Relaxed structures from a DFT study of N on O's site next to a vacancy of O in HfO2 (Pca21)

They can include metastable forms and reference structures, such as a clean host or a free molecule. Learned potentials proposed many of the starting structures, and made any amorphous part.

A periodic cell (Hf48NO94, charge -1), relaxed in DD-r2SCAN (21.2% exact exchange):
143
Lattice="-5.2256 -10.0338 5.043 -5.2256 5.0169 -10.086 5.2256 -5.0169 -10.086" pbc="T T T"
Hf -0.132 -1.135 -17.597
O -1.402 -4.845 -16.388
O -1.433 0.177 -16.383
O -0.732 -2.2 -15.836
Hf -2.445 -6.204 -15.108
Hf 0.174 -3.855 -15.129
Hf -2.443 -1.179 -15.125
O -3.831 -5.204 -13.87
O -1.217 -4.82 -13.864
O -3.816 -0.185 -13.864
O -1.175 0.161 -13.868
O -4.523 -7.862 -13.341
O -1.91 -7.175 -13.3
O -4.534 -2.855 -13.313
O 0.699 -2.842 -13.326
O -1.933 -2.16 -13.299
Hf -2.814 -8.905 -12.557
Hf -5.393 -6.197 -12.598
Hf -0.175 -6.192 -12.6
Hf -2.79 -3.851 -12.604
Hf 2.444 -3.842 -12.604
Hf -0.182 -1.182 -12.597
Hf -2.776 1.171 -12.601
N -3.987 -10.239 -11.271
O -1.339 -9.804 -11.346
O -4.017 -5.183 -11.35
O 1.22 -5.204 -11.345
O -1.392 -4.808 -11.345
O 3.834 -4.822 -11.349
O -4.008 -0.187 -11.341
O -1.396 0.196 -11.345
O -3.318 -7.798 -10.813
O -5.927 -7.166 -10.806
O -0.678 -7.149 -10.767
O -3.309 -2.851 -10.782
O 1.914 -2.861 -10.783
O -5.918 -2.149 -10.787
O -0.69 -2.146 -10.762
O -3.306 2.157 -10.79
Hf -2.491 -11.149 -10.095
Hf -5.018 -8.889 -10.077
Hf 0.176 -8.863 -10.087
Hf -2.436 -6.167 -10.081
Hf 2.793 -6.188 -10.069
Hf 0.174 -3.85 -10.076
Hf -5.061 -3.843 -10.082
Hf -2.447 -1.161 -10.073
Hf -5.055 1.18 -10.068
O -1.236 -9.83 -8.829
O -3.833 -5.21 -8.824
O 1.395 -5.211 -8.821
O -6.441 -4.831 -8.829
O -1.215 -4.803 -8.814
O 4.012 -4.814 -8.818
O -3.831 -0.189 -8.819
O -6.443 0.187 -8.824
O -1.214 0.198 -8.828
O 0.688 -7.882 -8.259
O -7.133 -7.184 -8.279
O -1.917 -7.153 -8.27
O 3.301 -7.183 -8.28
O -4.532 -2.862 -8.263
O 0.694 -2.862 -8.26
O -7.143 -2.165 -8.277
O -1.927 -2.148 -8.254
O -4.527 2.161 -8.256
O -1.95 -12.16 -8.22
O -4.512 -7.9 -8.242
Hf -0.181 -11.202 -7.567
Hf -2.772 -8.878 -7.605
Hf 2.447 -8.861 -7.555
Hf -5.388 -6.197 -7.566
Hf -0.173 -6.187 -7.558
Hf -8.011 -3.854 -7.57
Hf 2.448 -3.85 -7.558
Hf -2.784 -3.848 -7.554
Hf -5.401 -1.172 -7.558
Hf -0.171 -1.167 -7.569
Hf -2.785 1.181 -7.546
O -3.994 -10.229 -6.373
O 1.213 -10.235 -6.304
O -1.385 -9.838 -6.303
O -9.23 -5.214 -6.317
O -4.012 -5.216 -6.303
O 1.204 -5.209 -6.298
O -6.621 -4.828 -6.311
O -1.402 -4.825 -6.297
O -4.009 -0.212 -6.304
O -1.39 0.187 -6.307
O -5.923 -7.178 -5.755
O -8.532 -2.865 -5.764
O -0.691 -12.191 -5.747
O -3.309 -7.887 -5.723
O 1.904 -7.88 -5.749
O -0.697 -7.171 -5.741
O -3.308 -2.867 -5.737
O 1.911 -2.858 -5.746
O -5.921 -2.168 -5.745
O -0.697 -2.156 -5.747
O -3.292 2.114 -5.714
Hf -2.433 -11.203 -5.056
Hf -5.046 -8.868 -5.061
Hf 0.173 -13.886 -5.041
Hf 0.165 -8.874 -5.046
Hf -7.666 -6.181 -5.038
Hf -2.445 -6.199 -5.038
Hf -5.061 -3.856 -5.032
Hf 0.169 -3.846 -5.039
Hf -2.446 -1.166 -5.041
O -3.834 -10.231 -3.815
O -1.22 -9.843 -3.782
O -9.058 -5.207 -3.805
O -3.824 -5.211 -3.781
O -6.44 -4.84 -3.785
O -1.21 -4.825 -3.778
O -3.832 -0.198 -3.777
O -1.221 0.204 -3.786
O -1.923 -12.187 -3.23
O -4.532 -7.883 -3.228
O -7.14 -7.174 -3.225
O -1.917 -7.169 -3.214
O -4.525 -2.865 -3.22
O 0.701 -2.857 -3.223
O -1.912 -2.156 -3.231
Hf -2.784 -8.869 -2.531
Hf -5.393 -6.188 -2.509
Hf -0.163 -6.182 -2.514
Hf -2.776 -3.849 -2.519
Hf -0.17 -1.163 -2.526
O -4.006 -10.225 -1.28
O -1.399 -9.827 -1.263
O -3.986 -5.215 -1.263
O -1.388 -4.817 -1.257
O -3.308 -7.877 -0.71
O -5.925 -7.164 -0.704
O -3.305 -2.858 -0.708
O -0.691 -2.154 -0.712
Hf -2.434 -11.206 -0.009
Hf -5.062 -8.855 -0.01
Hf -2.443 -6.183 0
O -3.832 -10.228 1.247
O -3.834 -5.208 1.257
O -4.538 -7.878 1.81

A periodic cell (Hf48NO94, charge +1), relaxed in r2SCAN:
143
Lattice="-5.2462 -10.0603 5.0588 -5.2462 5.0301 -10.1176 5.2462 -5.0301 -10.1176" pbc="T T T"
Hf -0.12 -1.121 -17.635
O -1.411 -4.82 -16.426
O -1.481 0.151 -16.406
O -0.685 -2.135 -15.834
Hf -2.462 -6.216 -15.175
Hf 0.167 -3.854 -15.16
Hf -2.496 -1.217 -15.153
O -3.843 -5.219 -13.91
O -1.218 -4.86 -13.899
O -3.86 -0.21 -13.893
O -1.27 0.13 -13.859
O -4.483 -7.884 -13.397
O -1.936 -7.201 -13.344
O -4.543 -2.882 -13.339
O 0.685 -2.904 -13.317
O -1.927 -2.205 -13.336
Hf -2.756 -9.01 -12.817
Hf -5.395 -6.231 -12.672
Hf -0.184 -6.211 -12.639
Hf -2.791 -3.879 -12.644
Hf 2.466 -3.856 -12.649
Hf -0.171 -1.213 -12.607
Hf -2.813 1.152 -12.634
N -3.965 -9.939 -11.355
O -1.352 -9.836 -11.443
O 1.221 -5.251 -11.362
O -1.343 -4.782 -11.358
O 3.842 -4.835 -11.365
O -4.038 -0.213 -11.363
O -1.418 0.183 -11.364
O -3.942 -5.353 -11.34
O -5.859 -7.241 -10.879
O -0.913 -7.255 -10.835
O -3.31 -2.907 -10.812
O 1.938 -2.859 -10.828
O -5.945 -2.176 -10.819
O -0.689 -2.147 -10.777
O -3.336 2.149 -10.841
Hf -2.495 -11.146 -10.159
Hf -5.24 -8.979 -10.054
Hf 0.167 -8.898 -10.14
Hf 2.811 -6.209 -10.087
Hf -5.062 -3.857 -10.114
Hf 0.231 -3.831 -10.118
Hf -2.464 -1.172 -10.098
Hf -5.087 1.176 -10.098
Hf -2.351 -6.011 -10.001
O -1.263 -9.833 -8.882
O -6.436 -4.86 -8.864
O -3.895 -10.287 -8.792
O -3.82 -5.156 -8.806
O 1.417 -5.217 -8.833
O -1.198 -4.801 -8.838
O 4.061 -4.827 -8.818
O -3.844 -0.176 -8.839
O -6.479 0.197 -8.846
O -1.219 0.194 -8.844
O -4.422 -7.809 -8.509
O -1.942 -12.213 -8.3
O 0.695 -7.89 -8.312
O -7.11 -7.254 -8.344
O -1.906 -7.169 -8.29
O 3.335 -7.189 -8.274
O 0.711 -2.858 -8.283
O -4.559 -2.838 -8.295
O -7.176 -2.16 -8.293
O -1.931 -2.145 -8.274
O -4.553 2.187 -8.286
Hf -0.193 -11.236 -7.613
Hf -2.801 -8.888 -7.593
Hf 2.45 -8.89 -7.598
Hf -5.386 -6.203 -7.609
Hf -8.037 -3.861 -7.599
Hf 2.457 -3.855 -7.577
Hf -5.424 -1.153 -7.575
Hf -0.164 -1.161 -7.581
Hf -2.802 1.199 -7.58
Hf -0.147 -6.217 -7.547
Hf -2.803 -3.799 -7.528
O -9.275 -5.232 -6.352
O -6.643 -4.852 -6.358
O 1.214 -10.273 -6.33
O -4.03 -10.241 -6.306
O -1.403 -9.858 -6.338
O -4.039 -5.215 -6.308
O 1.197 -5.219 -6.298
O -1.416 -4.835 -6.316
O -4.026 -0.176 -6.31
O -1.401 0.217 -6.315
O -0.693 -12.221 -5.781
O -3.343 -7.874 -5.817
O 1.91 -7.912 -5.78
O -5.939 -7.233 -5.837
O -0.695 -7.199 -5.753
O -8.551 -2.896 -5.766
O 1.944 -2.864 -5.758
O -5.949 -2.159 -5.766
O -0.7 -2.16 -5.769
O -3.351 2.224 -5.786
O -3.332 -2.846 -5.744
Hf 0.164 -13.922 -5.08
Hf -2.44 -11.22 -5.061
Hf 0.167 -8.909 -5.061
Hf -7.68 -6.24 -5.12
Hf -2.458 -6.203 -5.056
Hf -5.076 -3.85 -5.062
Hf -2.445 -1.145 -5.051
Hf -5.082 -8.904 -5.047
Hf 0.163 -3.85 -5.048
O -9.081 -5.279 -3.864
O -6.451 -4.884 -3.852
O -3.83 -10.259 -3.791
O -1.217 -9.873 -3.803
O -3.834 -5.218 -3.791
O -1.22 -4.833 -3.788
O -3.838 -0.197 -3.786
O -1.209 0.198 -3.788
O -4.527 -7.903 -3.251
O -7.151 -7.202 -3.276
O -1.901 -12.234 -3.249
O -1.923 -7.202 -3.242
O -4.567 -2.877 -3.222
O 0.71 -2.863 -3.239
O -1.926 -2.165 -3.245
Hf -2.779 -8.9 -2.525
Hf -5.394 -6.219 -2.529
Hf -0.178 -6.209 -2.524
Hf -2.791 -3.856 -2.527
Hf -0.173 -1.177 -2.532
O -4.014 -10.253 -1.267
O -1.36 -9.884 -1.272
O -4.009 -5.233 -1.266
O -1.41 -4.835 -1.255
O -3.318 -7.9 -0.713
O -5.956 -7.176 -0.717
O -3.376 -2.838 -0.712
O -0.716 -2.178 -0.722
Hf -2.429 -11.236 -0.006
Hf -5.077 -8.871 -0.006
Hf -2.455 -6.206 0.003
O -3.815 -10.264 1.245
O -3.87 -5.223 1.251
O -4.552 -7.901 1.82

A periodic cell (Hf48NO94, net moment 1 μB), relaxed in r2SCAN:
143
Lattice="-5.2462 -10.0603 5.0588 -5.2462 5.0301 -10.1176 5.2462 -5.0301 -10.1176" pbc="T T T"
Hf -0.119 -1.119 -17.649
O -1.411 -4.834 -16.433
O -1.457 0.173 -16.417
O -0.699 -2.158 -15.853
Hf -2.46 -6.213 -15.166
Hf 0.17 -3.855 -15.167
Hf -2.474 -1.196 -15.165
O -3.843 -5.216 -13.91
O -1.219 -4.838 -13.905
O -3.849 -0.2 -13.902
O -1.238 0.164 -13.888
O -4.51 -7.885 -13.391
O -1.934 -7.18 -13.33
O -4.548 -2.871 -13.347
O 0.685 -2.888 -13.327
O -1.93 -2.175 -13.337
Hf -2.787 -8.971 -12.726
Hf -5.397 -6.225 -12.656
Hf -0.179 -6.206 -12.644
Hf -2.792 -3.863 -12.648
Hf 2.458 -3.853 -12.646
Hf -0.168 -1.191 -12.621
Hf -2.802 1.164 -12.641
N -3.987 -10.084 -11.368
O -1.351 -9.821 -11.41
O -3.986 -5.279 -11.364
O 1.217 -5.237 -11.369
O -1.382 -4.806 -11.371
O 3.843 -4.836 -11.374
O -4.033 -0.2 -11.37
O -1.411 0.192 -11.372
O -5.881 -7.214 -10.844
O -0.777 -7.207 -10.819
O -3.319 -2.881 -10.817
O 1.93 -2.867 -10.817
O -5.944 -2.169 -10.822
O -0.695 -2.155 -10.796
O -3.326 2.157 -10.832
Hf -2.49 -11.162 -10.157
Hf -5.143 -8.947 -10.079
Hf 0.173 -8.893 -10.127
Hf 2.807 -6.208 -10.095
Hf -2.416 -6.123 -10.086
Hf -5.069 -3.859 -10.117
Hf 0.194 -3.851 -10.116
Hf -2.458 -1.17 -10.106
Hf -5.08 1.181 -10.1
O -1.24 -9.851 -8.868
O -6.454 -4.844 -8.86
O -1.22 -4.835 -8.855
O -3.862 -10.277 -8.796
O -3.836 -5.202 -8.837
O 1.407 -5.224 -8.842
O 4.045 -4.823 -8.831
O -3.841 -0.184 -8.841
O -6.467 0.194 -8.848
O -1.218 0.195 -8.846
O -1.937 -12.219 -8.288
O -4.514 -7.874 -8.338
O 0.689 -7.896 -8.297
O -7.152 -7.214 -8.313
O -1.929 -7.184 -8.299
O 3.32 -7.194 -8.288
O -4.555 -2.858 -8.294
O 0.698 -2.868 -8.285
O -7.172 -2.161 -8.294
O -1.929 -2.158 -8.284
O -4.548 2.18 -8.285
Hf -0.19 -11.235 -7.602
Hf -2.798 -8.885 -7.588
Hf 2.454 -8.885 -7.589
Hf -5.405 -6.202 -7.595
Hf -0.167 -6.21 -7.575
Hf -8.04 -3.86 -7.6
Hf 2.454 -3.862 -7.583
Hf -2.8 -3.838 -7.567
Hf -5.421 -1.164 -7.579
Hf -0.167 -1.167 -7.584
Hf -2.801 1.193 -7.578
O -9.273 -5.228 -6.352
O -4.031 -10.252 -6.3
O 1.21 -10.266 -6.324
O -1.406 -9.862 -6.327
O -4.031 -5.223 -6.317
O 1.2 -5.225 -6.312
O -6.647 -4.838 -6.34
O -1.412 -4.834 -6.322
O -4.029 -0.189 -6.316
O -1.404 0.203 -6.32
O -0.698 -12.222 -5.77
O -3.325 -7.892 -5.77
O 1.916 -7.907 -5.768
O -5.938 -7.207 -5.791
O -0.699 -7.197 -5.763
O -8.559 -2.88 -5.773
O -3.325 -2.859 -5.76
O 1.937 -2.865 -5.76
O -5.945 -2.161 -5.759
O -0.697 -2.16 -5.765
O -3.329 2.182 -5.761
Hf 0.168 -13.923 -5.077
Hf -2.447 -11.228 -5.055
Hf 0.166 -8.902 -5.061
Hf -7.688 -6.218 -5.093
Hf -2.453 -6.204 -5.055
Hf -5.074 -3.855 -5.06
Hf 0.168 -3.855 -5.055
Hf -2.452 -1.159 -5.056
Hf -5.077 -8.894 -5.049
O -9.087 -5.248 -3.857
O -3.835 -10.259 -3.786
O -1.216 -9.872 -3.795
O -3.837 -5.221 -3.793
O -6.462 -4.854 -3.821
O -1.217 -4.834 -3.791
O -3.838 -0.198 -3.789
O -1.214 0.197 -3.793
O -7.162 -7.191 -3.254
O -1.915 -12.228 -3.231
O -4.538 -7.9 -3.236
O -1.924 -7.195 -3.234
O -4.556 -2.873 -3.23
O 0.702 -2.866 -3.238
O -1.926 -2.165 -3.243
Hf -2.785 -8.895 -2.525
Hf -5.405 -6.206 -2.528
Hf -0.172 -6.203 -2.524
Hf -2.791 -3.857 -2.527
Hf -0.172 -1.173 -2.537
O -4.023 -10.252 -1.266
O -1.382 -9.875 -1.267
O -4.009 -5.233 -1.265
O -1.404 -4.832 -1.258
O -3.318 -7.899 -0.706
O -5.955 -7.178 -0.72
O -3.341 -2.854 -0.71
O -0.702 -2.169 -0.718
Hf -2.438 -11.234 -0.004
Hf -5.082 -8.873 -0.007
Hf -2.452 -6.201 0.002
O -3.83 -10.26 1.247
O -3.852 -5.222 1.259
O -4.551 -7.898 1.817

A periodic cell (Hf48NO94, charge -1), relaxed in r2SCAN:
143
Lattice="-5.2462 -10.0603 5.0588 -5.2462 5.0301 -10.1176 5.2462 -5.0301 -10.1176" pbc="T T T"
Hf -0.132 -1.137 -17.653
O -1.413 -4.857 -16.437
O -1.442 0.18 -16.432
O -0.732 -2.205 -15.884
Hf -2.454 -6.221 -15.157
Hf 0.176 -3.865 -15.179
Hf -2.452 -1.183 -15.174
O -3.842 -5.22 -13.912
O -1.217 -4.831 -13.905
O -3.826 -0.187 -13.905
O -1.173 0.162 -13.91
O -4.542 -7.883 -13.381
O -4.554 -2.862 -13.355
O 0.702 -2.847 -13.37
O -1.92 -7.195 -13.34
O -1.943 -2.168 -13.34
Hf -2.827 -8.93 -12.597
Hf -5.415 -6.213 -12.64
Hf -0.177 -6.209 -12.642
Hf -2.802 -3.862 -12.645
Hf 2.453 -3.852 -12.645
Hf -0.185 -1.187 -12.639
Hf -2.788 1.175 -12.642
O -1.349 -9.828 -11.38
O -4.037 -5.198 -11.384
O 1.22 -5.219 -11.379
O -1.402 -4.818 -11.378
O 3.845 -4.833 -11.381
O -4.028 -0.189 -11.374
O -1.406 0.198 -11.379
N -4.006 -10.268 -11.302
O -3.328 -7.819 -10.845
O -5.948 -7.184 -10.84
O -0.679 -7.169 -10.8
O -3.321 -2.858 -10.815
O 1.923 -2.868 -10.816
O -5.94 -2.155 -10.82
O -0.69 -2.152 -10.793
O -3.318 2.164 -10.824
Hf -2.5 -11.178 -10.13
Hf -5.039 -8.912 -10.11
Hf 0.178 -8.886 -10.122
Hf -2.445 -6.183 -10.114
Hf 2.805 -6.205 -10.102
Hf -5.08 -3.853 -10.116
Hf 0.175 -3.861 -10.11
Hf -2.456 -1.164 -10.106
Hf -5.075 1.184 -10.101
O -1.24 -9.852 -8.856
O -6.462 -4.843 -8.854
O -1.215 0.201 -8.854
O -3.844 -5.225 -8.849
O 1.405 -5.226 -8.847
O -1.215 -4.813 -8.839
O 4.033 -4.826 -8.843
O -3.842 -0.191 -8.844
O -6.464 0.189 -8.849
O -4.53 -7.92 -8.267
O 0.689 -7.902 -8.285
O -7.161 -7.205 -8.306
O -1.926 -7.171 -8.295
O 3.312 -7.203 -8.305
O -4.552 -2.869 -8.288
O 0.695 -2.868 -8.285
O -7.174 -2.172 -8.303
O -1.937 -2.154 -8.279
O -4.547 2.168 -8.282
O -1.962 -12.189 -8.244
Hf -0.183 -11.231 -7.594
Hf -2.782 -8.901 -7.632
Hf 2.456 -8.884 -7.582
Hf -5.41 -6.213 -7.592
Hf -0.174 -6.203 -7.584
Hf -8.044 -3.864 -7.596
Hf -2.795 -3.858 -7.579
Hf 2.457 -3.86 -7.584
Hf -5.423 -1.175 -7.584
Hf -0.173 -1.17 -7.596
Hf -2.796 1.185 -7.572
O -4.012 -10.257 -6.397
O 1.213 -10.265 -6.322
O -1.394 -9.861 -6.321
O -9.271 -5.23 -6.334
O -4.032 -5.231 -6.32
O 1.204 -5.224 -6.315
O -6.651 -4.84 -6.329
O -1.412 -4.835 -6.314
O -4.029 -0.215 -6.322
O -1.4 0.19 -6.325
O -0.692 -12.224 -5.765
O 1.913 -7.901 -5.767
O -5.945 -7.198 -5.773
O -0.697 -7.191 -5.758
O -8.564 -2.873 -5.78
O -3.319 -2.874 -5.754
O 1.921 -2.865 -5.764
O -5.943 -2.175 -5.763
O -0.697 -2.162 -5.764
O -3.321 -7.907 -5.74
O -3.304 2.121 -5.732
Hf 0.174 -13.923 -5.059
Hf -2.442 -11.233 -5.076
Hf -5.065 -8.892 -5.081
Hf 0.167 -8.898 -5.064
Hf -7.695 -6.198 -5.056
Hf -2.454 -6.216 -5.056
Hf 0.17 -3.856 -5.057
Hf -2.455 -1.169 -5.059
Hf -5.08 -3.867 -5.05
O -3.845 -10.26 -3.828
O -1.22 -9.867 -3.792
O -9.09 -5.223 -3.813
O -3.835 -5.227 -3.791
O -6.461 -4.852 -3.795
O -1.209 -4.836 -3.788
O -3.843 -0.2 -3.787
O -1.222 0.207 -3.796
O -1.932 -12.22 -3.241
O -4.552 -7.903 -3.239
O -7.17 -7.193 -3.234
O -1.926 -7.188 -3.223
O -4.545 -2.872 -3.23
O 0.702 -2.864 -3.232
O -1.921 -2.162 -3.24
Hf -2.796 -8.893 -2.543
Hf -5.415 -6.205 -2.52
Hf -0.164 -6.199 -2.524
Hf -2.787 -3.86 -2.53
Hf -0.171 -1.166 -2.536
O -4.026 -10.254 -1.283
O -1.409 -9.85 -1.266
O -4.006 -5.231 -1.265
O -1.399 -4.827 -1.259
O -3.32 -7.897 -0.712
O -5.947 -7.184 -0.705
O -3.317 -2.864 -0.71
O -0.693 -2.161 -0.714
Hf -2.442 -11.235 -0.012
Hf -5.081 -8.878 -0.013
Hf -2.453 -6.199 -0.003
O -3.842 -10.257 1.252
O -3.846 -5.223 1.262
O -4.558 -7.897 1.816
